Relaxed structures from a DFT study of a regular O atom near the interface of amorphous Al2O3 on bixbyite In2O3(001)

They can include metastable forms and reference structures, such as a clean host or a free molecule. Learned potentials proposed many of the starting structures, and made any amorphous part.

A reaction's end (Al44HIn48O138, charge +1), relaxed in r2SCAN:
231
Lattice="10.1571 0 0 0 10.1571 0 0 0 26.5713" pbc="T T T"
O 9.608 3.18 0.001
O 6.564 3.997 0.148
O 1.947 4.638 0.192
O 3.805 9.458 0.403
In 2.608 7.656 0.928
In 0.068 4.957 1.027
In 7.9 2.677 1.143
In 2.685 2.885 1.075
In 7.589 7.691 1.144
In 0.182 9.783 1.081
In 5.377 0.511 1.151
In 5.282 5.362 1.178
H 3.098 0.397 1.775
O 9.276 1.206 2.109
O 6.298 9.054 2.118
O 4.191 3.913 2.226
O 1.153 6.403 2.158
O 3.966 6.707 2.294
O 3.422 1.116 2.368
O 1.702 9.125 2.427
O 8.756 4.124 2.485
O 6.734 6.278 2.503
O 9.05 8.618 2.473
O 6.42 1.686 2.615
O 1.383 3.586 2.619
In 7.81 0.086 3.345
In 2.622 5.199 3.321
In 9.981 2.664 3.677
In 0.456 7.725 3.67
In 5.486 7.711 3.651
In 4.96 2.706 3.788
In 2.591 0.09 4.094
In 7.79 5.222 4.05
O 1.334 1.691 4.846
O 6.465 3.682 4.838
O 9.083 6.796 4.814
O 3.976 8.684 4.751
O 6.758 9.16 4.84
O 8.727 1.262 4.868
O 3.665 4.127 4.901
O 1.718 6.328 4.888
O 4.09 1.319 5.159
O 6.302 6.428 5.229
O 9.216 4.019 5.254
O 1.202 9.073 5.25
In 2.677 2.707 6.23
In 7.784 2.697 6.249
In 0.141 5.573 6.246
In 2.661 7.745 6.242
In 7.734 7.766 6.223
In 5.22 9.957 6.195
In 0.123 0.494 6.254
In 5.225 4.903 6.264
O 6.311 1.363 7.159
O 1.267 4.042 7.213
O 4.096 6.434 7.214
O 9.155 9.115 7.184
O 3.631 9.218 7.523
O 1.716 1.281 7.574
O 6.8 4.126 7.567
O 8.72 6.358 7.56
O 6.393 8.751 7.619
O 9.106 1.727 7.658
O 4.022 3.653 7.661
O 1.325 6.806 7.663
In 7.73 0.163 8.415
In 2.681 5.241 8.458
In 0.495 2.708 8.782
In 5.569 2.711 8.79
In 4.857 7.804 8.768
In 9.941 7.792 8.777
In 2.676 0.177 9.111
In 7.763 5.259 9.113
O 6.416 6.845 9.845
O 6.787 1.298 9.937
O 4.007 1.751 9.935
O 9.116 3.681 9.877
O 1.327 8.772 9.885
O 8.718 9.226 9.943
O 1.709 4.136 9.996
O 3.632 6.396 9.974
O 6.362 4.081 10.314
O 9.191 6.449 10.341
O 4.087 9.169 10.312
O 1.251 1.376 10.357
In 5.188 0.553 11.336
In 7.791 2.734 11.289
In 0.141 4.901 11.322
In 5.254 5.633 11.301
In 2.678 7.841 11.31
In 7.727 7.811 11.299
In 0.117 10.014 11.314
In 2.675 2.699 11.363
O 4.133 4.063 12.179
O 6.281 9.159 12.235
O 1.237 6.456 12.347
O 9.185 1.399 12.381
O 6.42 1.842 12.624
O 6.807 6.388 12.624
O 8.76 4.144 12.662
O 4.03 6.908 12.694
O 9.098 8.788 12.655
O 1.685 9.221 12.663
O 1.366 3.677 12.774
O 3.623 1.339 12.854
In 7.676 0.166 13.43
In 2.736 5.303 13.401
In 4.935 2.79 13.846
In 0.411 7.767 13.816
In 9.991 2.765 13.945
In 5.508 7.783 13.946
In 7.892 5.348 14.178
In 2.55 0.111 14.287
O 3.893 4.343 14.835
O 8.938 7.015 14.907
O 6.978 9.002 14.879
O 4.154 9.104 15.015
O 1.076 1.469 15.113
O 6.737 3.617 15.073
O 8.689 1.165 15.201
O 5.81 1.306 15.181
O 2.124 6.334 15.247
O 6.124 6.199 15.276
O 9.375 4.206 15.383
O 1.112 8.959 15.443
Al 7.267 2.049 15.787
Al 7.998 8.118 15.941
Al 4.772 0.228 16.071
Al 10.143 0.223 16.11
Al 6.011 4.762 16.241
O 3.35 1.242 16.317
Al 3.105 5.004 16.302
O 1.654 3.945 16.463
Al 1.73 7.384 16.663
Al 1.913 2.154 16.772
Al 0.096 4.827 16.768
O 9.13 9.101 16.923
O 4.645 4.119 17.164
O 0.195 6.556 17.256
O 7.042 7.662 17.346
O 7.47 4.909 17.374
O 5.648 10.016 17.523
O 0.612 1.139 17.557
O 7.341 2.125 17.552
O 3.052 6.279 17.593
O 1.451 8.604 17.99
Al 9.854 8.148 18.334
Al 8.029 3.534 18.42
O 9.801 4.008 18.389
Al 7.461 6.34 18.381
O 2.424 2.835 18.542
Al 5.874 8.463 18.468
Al 4.15 3.244 18.601
Al 6.542 0.894 18.705
O 4.198 8.246 18.954
O 5.945 6.515 19.234
Al 0.735 0.733 19.291
Al 3.815 6.436 19.293
Al 2.588 8.781 19.298
O 5.012 1.848 19.39
O 8.772 6.984 19.42
Al 1.099 3.611 19.487
O 6.837 9.447 19.566
O 9.742 9.531 19.629
O 6.919 3.946 19.71
O 4.206 4.598 19.718
O 2.432 0.302 19.794
O 7.711 1.475 20.032
O 2.199 7.271 20.106
O 0.28 2.199 20.222
Al 5.905 5.296 20.601
O 1.824 4.732 20.661
Al 8.226 9.884 20.653
Al 3.942 1.031 20.773
Al 6.505 2.584 20.913
O 4.383 6.357 21.205
Al 8.498 6.841 21.223
Al 1.549 6.34 21.433
Al 3.629 4.245 21.506
O 3.103 2.446 21.554
O 5.562 1.225 21.735
Al 9.325 2.304 21.651
O 7.252 5.742 21.702
O 5.449 3.943 21.787
O 7.86 8.421 21.791
O 3.75 9.495 21.775
O 9.995 6.185 21.938
O 9.159 0.562 22.037
O 7.796 3.005 22.087
Al 4.006 7.735 22.215
O 0.232 3.402 22.612
O 2.356 7.319 22.739
Al 1.921 2.821 22.948
O 1.488 0.95 22.974
Al 6.908 4.244 23.071
O 2.836 4.477 23.111
Al 2.939 10.15 23.188
Al 6.931 8.308 23.34
Al 0.002 0.055 23.391
Al 9.94 5.001 23.356
Al 5.722 1.186 23.477
O 5.212 7.76 23.53
O 0.112 8.55 23.935
O 6.887 10.021 23.994
O 4.103 0.908 24.135
O 8.416 4.703 24.125
O 6.167 2.728 24.163
O 6.089 5.376 24.172
O 7.943 7.379 24.42
O 0.867 5.869 24.485
Al 1.745 7.644 24.46
O 2.527 9.283 24.618
O 1.725 3.022 24.734
O 9.49 1.016 24.781
Al 4.86 6.394 24.906
Al 2.428 4.826 25.016
Al 7.486 5.796 25.241
O 3.143 6.77 25.327
Al 7.938 0.321 25.366
Al 9.45 7.756 25.38
Al 0.456 2.179 25.594
Al 5.344 3.235 25.624
O 4.213 4.599 25.627
Al 3.205 0.42 25.73
O 6.051 6.746 26.291
O 0.879 8.039 26.308
O 8.609 9.12 26.314
O 4.253 1.951 26.449
O 6.978 1.18 26.499
O 8.798 6.319 26.516
O 1.582 1.093 26.554

A reaction's end (Al44HIn48O138, charge +1), relaxed in HSE06:
231
Lattice="10.1571 0 0 0 10.1571 0 0 0 26.5713" pbc="T T T"
O 6.381 3.888 0.249
O 1.875 4.437 0.151
O 3.97 9.367 0.348
O 1.084 1.393 0.416
In 2.662 7.695 0.944
H 0.453 1.687 1.129
In 0.063 4.928 1.069
In 0.112 9.622 1.145
In 7.805 2.659 1.2
In 2.741 2.819 1.195
In 7.555 7.687 1.159
In 5.272 0.521 1.347
In 5.311 5.386 1.252
O 9.296 1.21 2.12
O 1.171 6.393 2.137
O 6.31 9.047 2.176
O 4.163 4.002 2.255
O 3.982 6.741 2.324
O 1.712 9.102 2.406
O 3.637 1.318 2.528
O 8.733 4.105 2.515
O 6.755 6.285 2.534
O 9.026 8.581 2.528
O 1.343 3.603 2.643
O 6.476 1.684 2.691
In 2.622 5.202 3.34
In 7.809 0.086 3.391
In 9.969 2.679 3.735
In 0.482 7.7 3.696
In 5.501 7.716 3.699
In 4.886 2.662 3.801
In 2.643 0.132 3.996
In 7.776 5.203 4.088
O 1.342 1.687 4.843
O 6.425 3.661 4.845
O 9.094 6.777 4.831
O 3.986 8.703 4.754
O 8.741 1.257 4.887
O 3.639 4.115 4.923
O 1.719 6.329 4.894
O 6.769 9.158 4.884
O 1.241 9.094 5.206
O 4.074 1.306 5.276
O 9.192 4.017 5.289
O 6.311 6.416 5.251
In 0.15 0.481 6.247
In 2.666 7.765 6.235
In 7.744 7.761 6.243
In 5.215 9.953 6.229
In 2.676 2.687 6.256
In 7.762 2.683 6.26
In 5.209 4.885 6.266
In 0.142 5.569 6.264
O 6.325 1.353 7.189
O 1.266 4.038 7.225
O 4.089 6.431 7.208
O 9.175 9.109 7.185
O 3.633 9.197 7.549
O 1.708 1.271 7.594
O 6.792 4.121 7.575
O 8.726 6.356 7.575
O 6.4 8.747 7.638
O 9.113 1.718 7.653
O 4.02 3.656 7.683
O 1.328 6.809 7.655
In 7.745 0.163 8.417
In 2.681 5.242 8.455
In 0.491 2.702 8.784
In 5.572 2.709 8.797
In 4.857 7.793 8.769
In 9.95 7.788 8.78
In 2.679 0.17 9.121
In 7.764 5.251 9.115
O 6.415 6.833 9.848
O 6.795 1.299 9.941
O 4.014 1.742 9.942
O 9.119 3.678 9.882
O 1.329 8.768 9.895
O 8.726 9.219 9.938
O 1.707 4.135 9.995
O 3.633 6.394 9.974
O 6.368 4.078 10.318
O 9.195 6.444 10.341
O 4.087 9.165 10.32
O 1.257 1.375 10.361
In 5.198 0.548 11.328
In 7.793 2.732 11.289
In 0.148 4.9 11.318
In 5.256 5.628 11.296
In 2.684 7.837 11.311
In 7.729 7.806 11.287
In 0.12 10.013 11.307
In 2.679 2.701 11.357
O 4.133 4.065 12.18
O 6.294 9.16 12.224
O 9.186 1.395 12.379
O 1.244 6.451 12.361
O 6.424 1.834 12.622
O 6.809 6.387 12.613
O 9.099 8.79 12.639
O 8.771 4.141 12.656
O 4.035 6.902 12.692
O 1.684 9.216 12.66
O 1.375 3.678 12.771
O 3.625 1.343 12.852
In 7.682 0.16 13.419
In 2.746 5.3 13.404
In 4.935 2.781 13.834
In 0.401 7.776 13.797
In 10.001 2.76 13.929
In 5.519 7.781 13.928
In 7.898 5.342 14.163
In 2.556 0.101 14.274
O 3.917 4.346 14.835
O 8.941 7.007 14.886
O 6.986 8.993 14.862
O 4.17 9.115 14.987
O 1.073 1.448 15.095
O 6.741 3.619 15.058
O 8.688 1.154 15.192
O 5.811 1.318 15.183
O 6.149 6.205 15.265
O 2.142 6.309 15.26
O 9.376 4.186 15.371
O 1.116 8.938 15.431
Al 7.275 2.053 15.772
Al 7.992 8.097 15.925
Al 4.778 0.228 16.055
Al 10.146 0.203 16.092
Al 6 4.761 16.213
O 3.349 1.23 16.295
Al 3.103 4.993 16.299
O 1.656 3.924 16.452
Al 1.721 7.354 16.665
Al 1.913 2.135 16.752
Al 0.098 4.807 16.751
O 9.132 9.079 16.903
O 4.645 4.124 17.159
O 0.184 6.534 17.242
O 7.039 7.662 17.347
O 7.455 4.907 17.365
O 0.621 1.114 17.537
O 7.346 2.124 17.54
O 5.642 10.018 17.516
O 3.038 6.256 17.608
O 1.444 8.567 17.996
Al 9.844 8.132 18.316
Al 8.023 3.538 18.4
O 9.796 3.995 18.374
Al 7.446 6.334 18.375
O 2.424 2.823 18.528
Al 5.871 8.469 18.459
Al 4.145 3.244 18.585
Al 6.55 0.899 18.687
O 4.197 8.229 18.94
O 5.941 6.509 19.24
Al 0.741 0.713 19.267
Al 3.814 6.423 19.294
Al 2.588 8.758 19.298
O 5.02 1.854 19.368
O 8.765 6.971 19.409
Al 1.095 3.594 19.467
O 6.837 9.46 19.551
O 9.739 9.52 19.611
O 6.924 3.946 19.703
O 4.204 4.585 19.717
O 2.438 0.285 19.763
O 7.737 1.484 20.021
O 2.218 7.261 20.134
O 0.28 2.178 20.199
O 1.82 4.715 20.644
Al 5.893 5.289 20.602
Al 8.23 9.867 20.634
Al 3.947 1.007 20.739
Al 6.492 2.588 20.877
O 4.378 6.339 21.209
Al 8.5 6.825 21.21
O 3.099 2.399 21.538
Al 3.608 4.199 21.49
Al 1.579 6.318 21.456
Al 9.271 2.276 21.59
O 5.583 1.205 21.673
O 7.256 5.721 21.692
O 3.734 9.47 21.735
O 5.433 3.931 21.783
O 7.853 8.404 21.772
O 10.011 6.19 21.929
O 9.139 0.544 22.031
O 7.753 2.968 22.096
Al 4.016 7.724 22.211
O 0.177 3.382 22.562
O 2.38 7.312 22.781
O 1.465 0.909 22.919
Al 1.851 2.77 22.888
Al 6.904 4.245 23.067
O 2.758 4.41 23.073
Al 2.925 10.143 23.139
Al 9.95 4.996 23.325
Al 6.928 8.316 23.325
Al 10.129 0.063 23.406
Al 5.832 1.204 23.394
O 5.218 7.76 23.524
O 4.237 0.803 24.004
O 0.141 8.562 23.963
O 6.93 10.028 23.98
O 8.422 4.733 24.092
O 6.162 2.727 24.172
O 6.103 5.383 24.178
O 7.955 7.417 24.408
O 0.902 5.82 24.476
Al 1.775 7.65 24.511
O 2.544 9.351 24.642
O 1.635 2.908 24.685
O 9.445 1.023 24.799
Al 4.83 6.335 24.936
Al 2.36 4.686 24.992
Al 7.507 5.848 25.2
Al 7.892 0.321 25.421
O 3.168 6.847 25.427
Al 9.449 7.775 25.39
O 4.141 4.572 25.491
Al 3.641 0.252 25.586
Al 0.272 2.313 25.586
Al 5.268 3.208 25.608
O 6.059 6.691 26.302
O 0.884 8.045 26.317
O 8.594 9.113 26.34
O 4.154 1.874 26.355
O 9.379 3.307 26.514
O 8.791 6.348 26.51
O 6.893 1.113 26.568

A reaction's end (Al44HIn48O138, charge +1), relaxed in HSE06:
231
Lattice="10.1571 0 0 0 10.1571 0 0 0 26.5713" pbc="T T T"
O 6.984 1.149 0.022
O 9.612 3.038 0.144
O 6.479 4.042 0.121
O 1.91 4.481 0.176
O 3.882 9.44 0.341
In 2.694 7.716 0.911
In 0.292 9.703 1.028
In 0.101 4.941 1.065
In 2.739 2.82 1.196
In 7.731 2.767 1.155
In 5.309 5.444 1.222
In 7.602 7.748 1.151
In 5.272 0.538 1.26
H 9.876 1.986 1.349
O 9.648 1.303 2.037
O 1.175 6.418 2.143
O 4.214 4.029 2.232
O 6.301 9.076 2.16
O 3.992 6.769 2.326
O 1.757 9.105 2.415
O 3.675 1.342 2.545
O 8.742 4.099 2.492
O 6.783 6.326 2.51
O 9.07 8.753 2.486
O 6.541 1.703 2.644
O 1.388 3.641 2.659
In 2.654 5.244 3.333
In 7.771 0.078 3.395
In 5.502 7.734 3.686
In 0.49 7.758 3.663
In 4.905 2.679 3.781
In 10.036 2.747 3.78
In 2.671 0.149 3.988
In 7.784 5.232 4.065
O 8.77 1.283 4.797
O 6.446 3.673 4.82
O 9.1 6.817 4.794
O 4.002 8.718 4.76
O 1.372 1.71 4.86
O 3.662 4.136 4.912
O 1.727 6.361 4.886
O 6.766 9.168 4.888
O 6.321 6.428 5.234
O 1.258 9.121 5.201
O 4.102 1.329 5.276
O 9.2 4.056 5.28
In 0.17 0.494 6.236
In 7.768 2.699 6.237
In 0.162 5.606 6.249
In 2.675 7.783 6.231
In 7.751 7.772 6.239
In 5.216 9.966 6.238
In 2.704 2.704 6.26
In 5.22 4.903 6.258
O 6.346 1.366 7.175
O 1.278 4.061 7.21
O 4.099 6.446 7.204
O 9.182 9.128 7.171
O 1.721 1.288 7.596
O 9.127 1.736 7.608
O 6.804 4.134 7.558
O 8.737 6.371 7.559
O 6.409 8.759 7.635
O 3.639 9.211 7.552
O 4.036 3.673 7.681
O 1.337 6.831 7.652
In 7.758 0.177 8.409
In 2.688 5.258 8.452
In 0.501 2.717 8.772
In 5.584 2.72 8.794
In 4.864 7.804 8.772
In 9.957 7.803 8.779
In 2.683 0.181 9.127
In 7.774 5.261 9.107
O 6.423 6.84 9.843
O 6.805 1.309 9.932
O 4.023 1.751 9.939
O 9.123 3.681 9.87
O 1.335 8.777 9.896
O 8.734 9.229 9.93
O 1.713 4.145 9.987
O 3.64 6.404 9.971
O 6.376 4.087 10.308
O 9.2 6.449 10.33
O 4.091 9.173 10.321
O 1.258 1.386 10.358
In 5.202 0.556 11.331
In 7.798 2.738 11.29
In 0.152 4.905 11.316
In 5.261 5.632 11.296
In 2.688 7.845 11.316
In 7.733 7.813 11.287
In 0.126 10.022 11.312
In 2.685 2.708 11.357
O 4.138 4.07 12.18
O 6.3 9.167 12.222
O 9.186 1.399 12.381
O 1.246 6.456 12.359
O 6.425 1.84 12.62
O 6.812 6.391 12.611
O 9.103 8.794 12.635
O 8.771 4.147 12.65
O 4.038 6.903 12.691
O 1.687 9.222 12.662
O 1.373 3.682 12.765
O 3.627 1.345 12.851
In 7.683 0.163 13.426
In 2.747 5.302 13.408
In 4.935 2.778 13.843
In 0.402 7.777 13.801
In 10.003 2.762 13.932
In 5.521 7.778 13.933
In 7.894 5.34 14.167
In 2.557 0.102 14.283
O 3.902 4.333 14.836
O 8.938 7.007 14.882
O 6.988 8.988 14.864
O 4.172 9.108 14.986
O 1.068 1.448 15.097
O 6.738 3.609 15.071
O 8.684 1.152 15.199
O 5.811 1.305 15.187
O 6.142 6.191 15.264
O 2.138 6.305 15.263
O 9.373 4.189 15.364
O 1.114 8.938 15.433
Al 7.269 2.042 15.788
Al 7.994 8.095 15.932
Al 4.778 0.215 16.064
Al 10.144 0.2 16.097
Al 6.001 4.755 16.228
O 3.344 1.218 16.287
Al 3.096 4.982 16.306
O 1.646 3.917 16.456
Al 1.714 7.342 16.675
Al 1.913 2.128 16.759
Al 0.087 4.799 16.756
O 9.132 9.076 16.908
O 4.64 4.111 17.162
O 0.172 6.527 17.244
O 7.041 7.654 17.35
O 7.451 4.901 17.377
O 0.622 1.105 17.543
O 5.632 10.004 17.531
O 7.334 2.111 17.557
O 3.026 6.246 17.613
O 1.437 8.559 18.003
Al 9.837 8.131 18.329
Al 8.008 3.528 18.416
O 9.783 3.981 18.369
Al 7.458 6.332 18.385
O 2.424 2.81 18.526
Al 5.866 8.446 18.477
Al 4.145 3.236 18.6
Al 6.532 0.885 18.712
O 4.185 8.217 18.95
Al 0.73 0.705 19.277
Al 3.785 6.418 19.31
O 5.957 6.516 19.253
Al 2.576 8.751 19.309
O 5.006 1.842 19.399
O 8.77 6.97 19.425
Al 1.084 3.583 19.458
O 6.825 9.443 19.569
O 9.725 9.517 19.618
O 6.909 3.932 19.717
O 4.206 4.59 19.714
O 2.424 0.275 19.787
O 7.704 1.466 20.052
O 2.204 7.257 20.147
O 0.263 2.172 20.195
O 1.809 4.718 20.603
Al 5.899 5.292 20.61
Al 8.217 9.861 20.654
Al 3.925 1.014 20.777
Al 6.473 2.576 20.918
O 4.373 6.348 21.206
Al 8.501 6.823 21.231
O 3.081 2.432 21.536
Al 3.609 4.224 21.481
Al 1.574 6.288 21.471
Al 9.267 2.277 21.601
O 5.537 1.218 21.745
O 7.26 5.715 21.707
O 5.425 3.94 21.794
O 7.847 8.401 21.8
O 3.729 9.493 21.786
O 9.141 0.542 22.035
O 10.004 6.175 21.95
O 7.756 2.979 22.101
Al 3.994 7.732 22.215
O 0.171 3.398 22.544
O 2.364 7.303 22.772
Al 1.849 2.817 22.877
O 1.462 0.944 22.956
O 2.727 4.497 23.028
Al 6.905 4.238 23.08
Al 2.921 0.005 23.196
Al 10.14 0.051 23.397
Al 9.934 4.983 23.352
Al 6.92 8.309 23.356
Al 5.714 1.186 23.486
O 5.205 7.749 23.525
O 0.11 8.547 23.95
O 6.877 10.024 24.024
O 4.091 0.919 24.135
O 6.156 2.723 24.181
O 8.419 4.693 24.152
O 6.097 5.383 24.177
O 7.939 7.384 24.434
O 0.856 5.857 24.504
Al 1.754 7.654 24.483
O 2.506 9.305 24.625
O 1.637 3.032 24.655
O 9.474 1.01 24.794
Al 4.83 6.373 24.905
Al 2.361 4.771 25.004
Al 7.476 5.811 25.246
Al 7.919 0.328 25.409
O 3.14 6.819 25.401
Al 9.451 7.744 25.381
O 4.143 4.613 25.485
Al 0.466 2.158 25.591
Al 5.268 3.269 25.586
Al 3.23 0.428 25.74
O 6.037 6.748 26.293
O 0.884 8.023 26.317
O 8.626 9.116 26.327
O 4.245 1.981 26.445
O 1.603 1.089 26.537
O 8.791 6.316 26.542
